Relaxed structures from a DFT study of a vacancy of B in BN (P63/mmc); at the measured lattice

They can include metastable forms, forms that only their symmetry keeps from distorting, and reference structures, such as a clean host or a free molecule. Many lattices were held, and may come from another functional. Learned potentials proposed many of the starting structures, and made any amorphous part.

A supercell with the defect (83 B and 84 N atoms, charge -3), relaxed in r2SCAN:
167
Lattice="-8.764 6.5056 -6.661 -8.764 6.5056 6.661 8.764 6.5056 -6.661" pbc="T T T"
N -2.62 11.506 -10.872
B -2.52 11.561 -9.228
N -1.249 12.293 -8.758
N -2.517 10.092 -8.718
N -3.789 12.292 -8.711
B -3.755 9.393 -8.559
B -1.286 9.398 -8.552
B -5.009 11.563 -8.552
B -0.033 11.573 -8.587
B -1.266 13.706 -8.583
N -5.021 10.107 -8.537
N -0.021 10.117 -8.529
B -3.778 13.707 -8.535
N -2.521 14.444 -8.519
B -6.27 9.378 -8.414
B 1.22 9.398 -8.425
N 2.479 10.115 -8.376
N -6.277 12.271 -8.401
B -6.28 13.717 -8.357
N -5.029 14.442 -8.364
B 3.731 9.387 -8.318
B -5.039 15.887 -8.294
N -6.282 16.608 -8.181
N 6.212 7.947 -8.001
N -8.56 17.963 -5.837
B -7.479 5.762 -5.389
B -8.77 8.001 -5.393
N -7.501 7.24 -5.301
B 6.33 7.992 -5.256
B -8.7 16.674 -5.252
B -6.26 7.957 -5.114
N -6.218 5.083 -5.01
N -3.718 5.079 -4.959
N -1.217 5.078 -4.991
N 1.284 5.078 -5.041
N 3.785 5.08 -5.027
B -4.981 5.802 -4.99
B -2.471 5.801 -4.981
B 0.037 5.801 -5.01
B 2.548 5.8 -5.04
N -4.985 7.249 -5.036
N -2.472 7.247 -4.996
N 0.038 7.247 -5.002
N 2.551 7.248 -4.999
N 5.083 7.232 -5.003
B -3.733 7.968 -5.016
B -1.217 7.969 -4.997
B 1.299 7.968 -4.993
B 3.828 7.955 -4.996
N -8.727 9.432 -5.018
N -6.234 9.413 -5.038
N -3.725 9.414 -5.018
N -1.217 9.413 -4.996
N 1.291 9.414 -4.987
N 3.801 9.413 -4.987
B -7.486 10.145 -4.995
B -4.982 10.132 -5.014
B -2.471 10.137 -4.999
B 0.036 10.137 -4.986
B 2.549 10.133 -4.983
B -9.98 10.155 -4.986
N -9.981 11.607 -4.955
N -7.479 11.598 -4.961
N -4.975 11.581 -4.986
N -2.469 11.58 -4.984
N 0.035 11.58 -4.992
B -8.731 12.332 -4.965
B -6.225 12.312 -4.964
B -3.72 12.302 -4.977
B -1.218 12.302 -4.979
N -3.718 13.749 -4.963
N -1.217 13.748 -4.986
N -8.732 13.777 -4.975
B -9.982 14.528 -4.988
B -2.467 14.47 -4.966
N -7.464 15.921 -4.955
N -9.981 15.976 -5.001
B -6.22 16.649 -4.976
N -6.22 13.755 -4.938
B -7.473 14.491 -4.939
B -4.968 14.476 -4.945
N -4.964 15.921 -4.941
B 5.064 5.775 -4.761
B -11.251 16.688 -4.76
N -7.529 5.779 -1.785
B -7.528 7.221 -1.772
N -8.778 7.943 -1.782
B -11.29 9.373 -1.751
N -12.536 14.445 -1.753
N 1.237 3.592 -1.692
B -3.774 5.042 -1.662
B 1.24 5.033 -1.693
B -6.284 5.055 -1.733
N -5.026 5.774 -1.696
B -5.02 7.221 -1.697
B -2.516 7.211 -1.651
N -6.272 7.945 -1.718
N -3.769 7.938 -1.667
B -8.78 9.382 -1.731
B -6.268 9.392 -1.692
N -12.541 10.103 -1.676
N -10.034 10.106 -1.715
N -7.527 10.111 -1.692
N -5.02 10.112 -1.653
B -12.547 11.551 -1.674
B -10.037 11.551 -1.693
B -7.527 11.558 -1.677
N -13.792 12.274 -1.653
N -11.287 12.274 -1.69
N -8.784 12.279 -1.68
N -6.279 12.282 -1.656
B -13.794 13.722 -1.7
B -11.289 13.725 -1.728
B -8.789 13.729 -1.705
B -6.281 13.73 -1.667
N -15.041 14.441 -1.699
N -10.036 14.448 -1.74
N -7.537 14.452 -1.706
N -3.781 3.602 -1.633
B -1.268 5.026 -1.611
N -2.521 5.762 -1.648
N -0.017 5.757 -1.65
B -0.017 7.206 -1.634
N -1.268 7.927 -1.625
N 1.232 7.93 -1.631
B -3.755 9.394 -1.623
B -5.01 11.565 -1.616
N -5.036 14.451 -1.636
B -0.013 2.842 -1.53
B -2.529 2.854 -1.498
N -1.271 3.591 -1.527
B -1.258 9.386 -1.497
B 1.212 9.385 -1.493
N -2.517 10.103 -1.537
B -15.068 11.564 -1.515
N -3.777 12.281 -1.533
B -3.767 13.729 -1.5
N -0.006 1.432 -1.364
B -2.485 11.573 -1.411
N -0.023 10.075 -1.332
N -1.3 12.258 -1.161
B -0.028 11.538 -0.814
B -1.287 13.72 -0.817
N -1.248 0.963 0.819
N -4.977 7.251 1.628
B -6.23 7.971 1.634
B -3.723 7.988 1.629
N -6.233 9.414 1.615
N -3.728 9.42 1.635
B -7.48 10.138 1.631
B -4.976 10.142 1.639
N -2.469 2.934 1.699
B -3.712 3.642 1.713
N -6.224 5.076 1.676
N -3.72 5.095 1.706
B -7.478 5.797 1.673
B -4.974 5.808 1.673
B -2.467 5.826 1.699
N -7.48 7.243 1.655
N -2.467 7.272 1.677
B -8.732 7.965 1.669
N -11.23 9.413 1.696
N -8.732 9.412 1.656
B -12.482 10.138 1.709
B -9.981 10.136 1.677
B -7.544 7.204 5.175
N -7.521 5.775 5.302
